Relaxed surfaces of Ni10Ge2BTe3 (Amm2)

Miller indices refer to the conventional cell with roughly a = 5.1 Å, b = 5.1 Å, c = 19.6 Å. A slab's termination, or an adsorbate's site, needn't be the most stable one. Unless it was free, the lattice is the bulk crystal's, which may come from another functional.

A (001) slab (1 B, 2 Ge, 10 Ni and 3 Te atoms), relaxed in RPBE with the first 4 atoms held:
16
Lattice="5.1333 0 0 0 5.1367 0 0 0 21.3525" pbc="T T F"
Ge 2.567 0 10.648
Ge 0 2.568 10.646
Ni 2.567 2.568 10.616
Ni 0 0 10.702
Te 0 0 7.115
Te 2.567 2.568 7.137
Ni 1.276 1.276 8.886
Ni 3.857 1.276 8.886
Ni 1.276 3.86 8.886
Ni 3.857 3.86 8.886
Ni 1.303 1.304 12.453
Ni 3.83 1.304 12.453
Ni 1.303 3.833 12.453
Ni 3.83 3.833 12.453
B 0 0 12.944
Te 2.567 2.568 14.244

A (001) slab with Cl added as an adsorbate (2 B, 1 Cl, 4 Ge, 20 Ni and 6 Te atoms), relaxed in RPBE with the first 20 atoms held:
33
Lattice="5.1333 5.1367 0 -5.1333 5.1367 0 0 0 21.3525" pbc="T T F"
Te 0 0 5.865
Te -2.567 2.568 5.887
Te 2.567 2.568 5.887
Te 0 5.137 5.865
Ni -1.276 1.276 7.636
Ni 1.276 1.276 7.636
Ni -3.857 3.86 7.636
Ni -1.276 3.86 7.636
Ni 1.276 3.86 7.636
Ni 3.857 3.86 7.636
Ni -1.276 6.413 7.636
Ni 1.276 6.413 7.636
Ni -2.567 2.568 9.366
Ge 0 2.568 9.396
Ni 2.567 2.568 9.366
Ge -2.567 5.137 9.398
Ge 2.567 5.137 9.398
Ge 0 7.705 9.396
Ni 0 0 9.452
Ni 0 5.137 9.452
Ni -1.248 1.248 11.218
Ni 1.248 1.248 11.218
Ni -1.306 3.829 11.189
Ni 1.306 3.829 11.189
Ni -3.886 3.888 11.218
Ni 3.886 3.888 11.218
Ni -1.306 6.444 11.189
Ni 1.306 6.444 11.189
B 0 5.137 11.684
B 0 0 12.299
Te -2.567 2.568 12.938
Te 2.567 2.568 12.938
Cl 0 0 14.115

A (001) slab with OH added as an adsorbate (2 B, 4 Ge, 1 H, 20 Ni, 1 O and 6 Te atoms), relaxed in RPBE with the first 20 atoms held:
34
Lattice="5.1333 5.1367 0 -5.1333 5.1367 0 0 0 21.3525" pbc="T T F"
Te 0 0 5.865
Te -2.567 2.568 5.887
Te 2.567 2.568 5.887
Te 0 5.137 5.865
Ni -1.276 1.276 7.636
Ni 1.276 1.276 7.636
Ni -3.857 3.86 7.636
Ni -1.276 3.86 7.636
Ni 1.276 3.86 7.636
Ni 3.857 3.86 7.636
Ni -1.276 6.413 7.636
Ni 1.276 6.413 7.636
Ni -2.567 2.568 9.366
Ge 0 2.568 9.396
Ni 2.567 2.568 9.366
Ge -2.567 5.137 9.398
Ge 2.567 5.137 9.398
Ge 0 7.705 9.396
Ni 0 0 9.452
Ni 0 5.137 9.452
Ni 1.244 1.245 11.213
Ni -1.305 3.83 11.185
Ni 1.307 3.831 11.188
Ni 3.887 3.889 11.223
Ni -1.304 6.445 11.188
Ni 1.307 6.445 11.191
Ni 3.884 6.385 11.207
Ni 1.248 9.023 11.207
B 0.001 5.138 11.679
B 0.01 0.009 12.354
Te -2.562 2.573 12.936
Te 2.551 2.553 12.945
O -5.09 5.178 13.739
H -0.577 9.691 14.151

A (001) slab (2 B, 4 Ge, 20 Ni and 6 Te atoms), relaxed in RPBE with the first 20 atoms held:
32
Lattice="5.1333 5.1367 0 -5.1333 5.1367 0 0 0 21.3525" pbc="T T F"
Te 0 0 5.865
Te -2.567 2.568 5.887
Te 2.567 2.568 5.887
Te 0 5.137 5.865
Ni -1.276 1.276 7.636
Ni 1.276 1.276 7.636
Ni -3.857 3.86 7.636
Ni -1.276 3.86 7.636
Ni 1.276 3.86 7.636
Ni 3.857 3.86 7.636
Ni -1.276 6.413 7.636
Ni 1.276 6.413 7.636
Ni -2.567 2.568 9.366
Ge 0 2.568 9.396
Ni 2.567 2.568 9.366
Ge -2.567 5.137 9.398
Ge 2.567 5.137 9.398
Ge 0 7.705 9.396
Ni 0 0 9.452
Ni 0 5.137 9.452
Ni 1.29 1.317 11.202
Ni -3.817 3.845 11.202
Ni -1.29 3.82 11.203
Ni 1.316 3.846 11.203
Ni -1.316 6.428 11.203
Ni 3.817 6.428 11.202
Ni 1.29 6.454 11.203
Ni -1.29 8.956 11.202
B 0 0 11.692
B 0 5.137 11.695
Te -2.567 2.568 12.993
Te 2.567 2.568 12.993
